Relaxed structures: Fm-3m Rh2P(111) on I41md NbP(001)

5 cells of Rh2P(111) on 6 of NbP(001), with [1-21] along [010]; the film is strained by +2.9% and −1.0% in the plane and −1.0% along its normal. The learned potential PET-MAD placed the film on the substrate, for up to three pairs of terminations. DFT then relaxed up to 6 Å on each side of the interface, with the rest of the substrate held and the rest of the film rigid, and the same atoms of each slab alone.

The interface (30 Nb, 50 P and 40 Rh atoms), relaxed in r2SCAN+rVV10:
120
Lattice="-6.6686 0 0 -3.3343 -10.0029 0 0 0 38.4" pbc="T T F"
P -8.335 -8.344 6.76
P -5.001 -8.344 6.76
P -8.335 -5.01 6.76
P -5.001 -5.01 6.76
P -5.001 -1.675 6.76
P -1.667 -1.675 6.76
Nb -6.665 -6.677 7.643
Nb -3.331 -6.677 7.643
Nb -6.665 -3.343 7.643
Nb -3.331 -3.343 7.643
Nb -6.665 -0.009 7.643
Nb -3.331 -0.009 7.643
P -6.667 -8.343 9.579
P -3.333 -8.343 9.579
P -6.667 -5.009 9.579
P -3.333 -5.009 9.579
P -6.667 -1.675 9.579
P -3.333 -1.675 9.579
Nb -8.335 -6.675 10.545
Nb -5 -6.675 10.545
Nb -5 -3.341 10.545
Nb -1.666 -3.341 10.545
Nb -5 -0.006 10.545
Nb -1.666 -0.006 10.545
P -6.669 -6.669 12.435
P -3.334 -6.669 12.435
P -6.669 -3.334 12.435
P -3.334 -3.334 12.435
P -3.334 0 12.435
P 0 0 12.435
Nb -8.336 -8.336 13.378
Nb -5.002 -8.336 13.378
Nb -5.002 -5.002 13.378
Nb -1.667 -5.002 13.378
Nb -5.002 -1.667 13.378
Nb -1.667 -1.667 13.378
P -8.342 -9.996 15.281
P -5.005 -9.999 15.278
P -8.338 -6.669 15.282
P -5.001 -6.669 15.283
P -5.005 -3.338 15.279
P -1.673 -3.342 15.28
Nb -6.68 -8.336 16.235
Nb -3.328 -8.326 16.241
Nb -6.68 -5.001 16.235
Nb -3.328 -5.011 16.24
Nb -6.674 -1.659 16.222
Nb -3.339 -1.675 16.219
P -5.012 -8.334 18.131
P -5.012 -5.002 18.13
P -5.016 -1.66 18.121
P -1.681 -1.674 18.12
P -8.313 -8.299 18.17
P -8.315 -5.04 18.17
Nb -3.325 -9.953 19.004
Nb -3.324 -3.381 19.001
Nb -6.692 -3.318 19.027
Nb -3.36 -0.021 19.029
Nb -6.688 -6.668 19.087
Nb -3.327 -6.671 19.123
Rh -8.257 -8.606 20.781
Rh -1.591 -4.722 20.782
Rh -4.859 -2.551 20.92
Rh -1.526 -0.762 20.93
Rh -4.883 -6.658 21.244
P -3.775 -8.7 21.595
P -7.137 -6.662 21.633
P -3.779 -4.616 21.591
P -7.113 -2.687 21.655
P -3.781 -0.627 21.652
Rh -6.018 -8.744 22.38
Rh -2.587 -6.666 22.441
Rh -6.019 -4.574 22.379
Rh -2.638 -2.716 22.418
Rh -5.97 -0.603 22.418
Rh -3.754 -8.643 23.96
Rh -6.998 -6.657 23.957
Rh -3.752 -4.681 23.956
Rh -7.056 -2.628 23.99
Rh -3.72 -0.69 23.987
P -5.934 -8.669 24.768
P -2.587 -6.661 24.769
P -5.933 -4.648 24.765
P -2.602 -2.676 24.774
P -5.938 -0.644 24.773
Rh -8.149 -8.654 25.526
Rh -8.15 -4.665 25.528
Rh -4.804 -6.658 25.56
Rh -4.812 -2.665 25.552
Rh -1.481 -0.651 25.553
Rh -5.885 -8.658 27.122
Rh -2.55 -6.657 27.122
Rh -5.885 -4.656 27.122
Rh -2.55 -2.656 27.122
Rh -5.884 -0.655 27.122
P -8.099 -8.656 27.892
P -4.765 -6.655 27.892
P -8.099 -4.655 27.892
P -4.765 -2.654 27.892
P -1.431 -0.653 27.892
Rh -3.644 -8.658 28.672
Rh -6.979 -6.658 28.672
Rh -3.644 -4.657 28.672
Rh -6.979 -2.656 28.672
Rh -3.644 -0.656 28.672
Rh -8.042 -8.661 30.226
Rh -4.707 -6.66 30.226
Rh -8.042 -4.66 30.226
Rh -4.707 -2.659 30.226
Rh -1.373 -0.659 30.226
P -3.586 -8.663 31.032
P -6.92 -6.662 31.032
P -3.586 -4.661 31.032
P -6.92 -2.661 31.032
P -3.586 -0.66 31.032
Rh -5.799 -8.662 31.732
Rh -2.465 -6.662 31.732
Rh -5.799 -4.661 31.732
Rh -2.465 -2.661 31.732
Rh -5.799 -0.66 31.732

The strained slab of Fm-3m Rh2P(111) alone (20 P and 40 Rh atoms), relaxed in r2SCAN+rVV10:
60
Lattice="-6.6686 0 0 -3.3343 -10.0029 0 0 0 24" pbc="T T F"
Rh -8.217 -8.659 6.603
Rh -4.882 -6.659 6.604
Rh -8.218 -4.657 6.604
Rh -4.882 -2.66 6.604
Rh -1.548 -0.656 6.603
P -3.765 -8.659 7.301
P -7.099 -6.657 7.302
P -3.765 -4.658 7.302
P -7.098 -2.656 7.302
P -3.764 -0.656 7.302
Rh -5.976 -8.658 8.108
Rh -2.642 -6.659 8.108
Rh -5.977 -4.658 8.109
Rh -2.641 -2.656 8.109
Rh -5.976 -0.657 8.106
Rh -3.709 -8.659 9.662
Rh -7.043 -6.658 9.664
Rh -3.709 -4.657 9.663
Rh -7.043 -2.656 9.663
Rh -3.709 -0.655 9.663
P -5.926 -8.656 10.441
P -2.591 -6.656 10.441
P -5.925 -4.654 10.442
P -2.592 -2.654 10.441
P -5.926 -0.653 10.441
Rh -8.142 -8.658 11.216
Rh -4.807 -6.658 11.215
Rh -8.141 -4.657 11.216
Rh -4.807 -2.657 11.216
Rh -1.473 -0.656 11.216
Rh -5.876 -8.659 12.788
Rh -2.542 -6.658 12.788
Rh -5.876 -4.657 12.788
Rh -2.542 -2.657 12.788
Rh -5.876 -0.656 12.788
P -8.091 -8.657 13.558
P -4.756 -6.656 13.558
P -8.091 -4.656 13.558
P -4.756 -2.655 13.558
P -1.422 -0.655 13.558
Rh -3.636 -8.659 14.338
Rh -6.97 -6.659 14.338
Rh -3.636 -4.658 14.338
Rh -6.97 -2.658 14.338
Rh -3.636 -0.657 14.338
Rh -8.033 -8.662 15.891
Rh -4.699 -6.662 15.891
Rh -8.033 -4.661 15.891
Rh -4.699 -2.66 15.891
Rh -1.365 -0.66 15.891
P -3.577 -8.664 16.698
P -6.912 -6.663 16.698
P -3.577 -4.663 16.698
P -6.912 -2.662 16.698
P -3.577 -0.661 16.698
Rh -5.79 -8.664 17.397
Rh -2.456 -6.663 17.397
Rh -5.79 -4.662 17.397
Rh -2.456 -2.662 17.397
Rh -5.79 -0.661 17.397
